Relaxed structures from a DFT study of Yb in place of Hf at the 180° domain wall on (010) in polar orthorhombic (Pca21) Hf0.5Zr0.5O2

They can include metastable forms and reference structures, such as a clean host or a free molecule. Learned potentials proposed many of the starting structures, and made any amorphous part.

The defect with the wall at one place (Hf27O112YbZr28, charge -1), relaxed in r2SCAN+rVV10:
168
Lattice="5.0629 5.2509 0 -5.0629 5.2509 0 0.001 0.0001 35.2089" pbc="T T T"
O -1.214 1.372 0.223
O -3.761 6.502 0.226
O 1.302 6.502 0.226
O -1.214 6.623 0.223
Hf 0.081 2.801 1.153
Zr -2.452 5.073 1.158
Zr 2.611 5.073 1.158
Hf 0.081 8.052 1.153
O -3.104 3.269 2.105
O 1.959 3.269 2.105
O -0.563 4.556 2.133
O -0.563 9.807 2.133
O -0.55 1.929 2.874
O -3.095 5.898 2.898
O 1.968 5.898 2.898
O -0.55 7.179 2.874
Hf 0.103 0.169 3.857
Hf 0.103 5.42 3.857
Zr -2.428 7.705 3.851
Zr 2.635 7.705 3.851
O -1.152 3.852 4.811
O -3.699 4.017 4.809
O 1.364 4.017 4.81
O -1.152 9.103 4.811
O -1.159 1.226 5.217
O -1.158 6.476 5.217
O -3.705 6.644 5.219
O 1.358 6.644 5.219
Hf 0.099 2.792 6.191
Zr -2.433 5.082 6.199
Zr 2.631 5.082 6.199
Hf 0.099 8.043 6.191
O -3.124 3.288 7.152
O 1.938 3.288 7.153
O -0.583 4.538 7.179
O -0.581 9.79 7.178
O -0.589 1.908 7.875
O -3.133 5.918 7.901
O 1.93 5.919 7.9
O -0.59 7.158 7.874
Hf 0.093 0.165 8.894
Hf 0.093 5.416 8.893
Zr -2.438 7.709 8.889
Zr 2.625 7.711 8.888
O -1.154 3.846 9.845
O -3.7 4.025 9.839
O 1.362 4.026 9.84
O -1.155 9.095 9.839
O -1.17 1.224 10.237
O 1.347 1.397 10.243
O -1.169 6.472 10.238
O 1.347 6.649 10.24
Hf 0.093 2.793 11.232
Zr -2.438 5.082 11.243
Zr 2.626 5.084 11.24
Hf 0.092 8.043 11.232
O -3.131 3.285 12.179
O 1.934 3.287 12.178
O -0.589 4.539 12.213
O -0.58 9.799 12.194
O -0.604 1.906 12.902
O -3.149 5.914 12.936
O 1.91 5.921 12.928
O -0.61 7.152 12.898
Hf 0.07 0.162 13.935
Hf 0.078 5.423 13.938
Zr -2.464 7.707 13.928
Zr 2.608 7.71 13.931
O -1.181 9.103 14.817
O -1.175 3.858 14.875
O -3.722 4.014 14.87
O 1.343 4.018 14.866
O 1.326 1.385 15.29
O -1.185 6.496 15.281
O 3.871 6.485 15.259
O 1.333 6.646 15.275
Hf 0.074 2.799 16.273
Zr -2.445 5.083 16.279
Zr 2.61 5.073 16.276
Hf 0.072 8.061 16.262
O -0.649 9.778 17.145
O -3.165 3.319 17.243
O 1.907 3.288 17.233
O -0.565 4.585 17.217
O -0.659 1.983 17.929
O -3.008 5.944 17.986
O 1.934 5.915 17.999
O -0.543 7.205 17.995
Yb 0.09 0.149 18.957
Hf 0.081 5.423 18.963
Zr -2.439 7.707 18.974
Zr 2.612 7.704 18.977
O -1.156 3.882 19.919
O 1.343 4.013 19.931
O -3.674 3.95 19.991
O -1.199 9.062 20.005
O -1.204 1.307 20.421
O -1.152 6.473 20.351
O 1.338 6.605 20.358
O -3.671 6.663 20.393
Hf 0.091 2.795 21.29
Zr -2.437 5.075 21.297
Zr 2.633 5.079 21.299
Hf 0.105 8.037 21.301
O -3.096 3.272 22.303
O 1.955 3.291 22.293
O -0.559 4.553 22.296
O -0.54 9.811 22.301
O -0.555 7.182 23.05
O -0.531 1.945 23.069
O -3.084 5.887 23.082
O 1.974 5.892 23.078
Hf 0.1 0.177 24
Hf 0.096 5.425 23.997
Zr -2.443 7.697 23.989
Zr 2.632 7.695 23.999
O -3.739 3.881 24.964
O 1.322 3.883 24.962
O -1.191 3.993 24.962
O -1.193 9.241 24.957
O -1.16 1.242 25.416
O -1.161 6.497 25.409
O -3.708 6.627 25.409
O 1.353 6.624 25.406
Hf 0.056 2.8 26.314
Zr -2.475 5.074 26.316
Zr 2.588 5.071 26.316
Hf 0.054 8.05 26.311
O -1.823 3.269 27.288
O -4.366 4.552 27.317
O 0.698 4.551 27.319
O -1.824 8.52 27.287
O 0.675 1.932 28.061
O -1.844 5.893 28.085
O 3.217 5.892 28.086
O 0.675 7.183 28.059
Hf 0.024 0.17 29.017
Hf 0.024 5.421 29.017
Zr -2.507 7.701 29.009
Zr 2.556 7.7 29.008
O 1.288 3.857 29.99
O -1.229 4.008 29.986
O 3.834 4.008 29.986
O 1.287 9.108 29.99
O -1.239 1.385 30.409
O -3.785 6.481 30.407
O 1.277 6.481 30.406
O -1.239 6.636 30.409
Hf 0.024 2.794 31.346
Hf 0.024 8.045 31.346
Zr -2.507 5.077 31.351
Zr 2.556 5.077 31.351
O -1.844 3.272 32.31
O -4.389 4.553 32.335
O 0.674 4.553 32.335
O -1.844 8.523 32.31
O 0.681 1.933 33.079
O -1.841 5.891 33.107
O 3.222 5.891 33.107
O 0.681 7.184 33.079
Zr -2.49 7.697 34.044
Zr 2.573 7.697 34.044
Hf 0.04 0.176 34.05
Hf 0.039 5.427 34.05
O -1.182 3.878 34.985
O -3.73 3.997 34.987
O 1.333 3.997 34.987
O -1.182 9.129 34.985
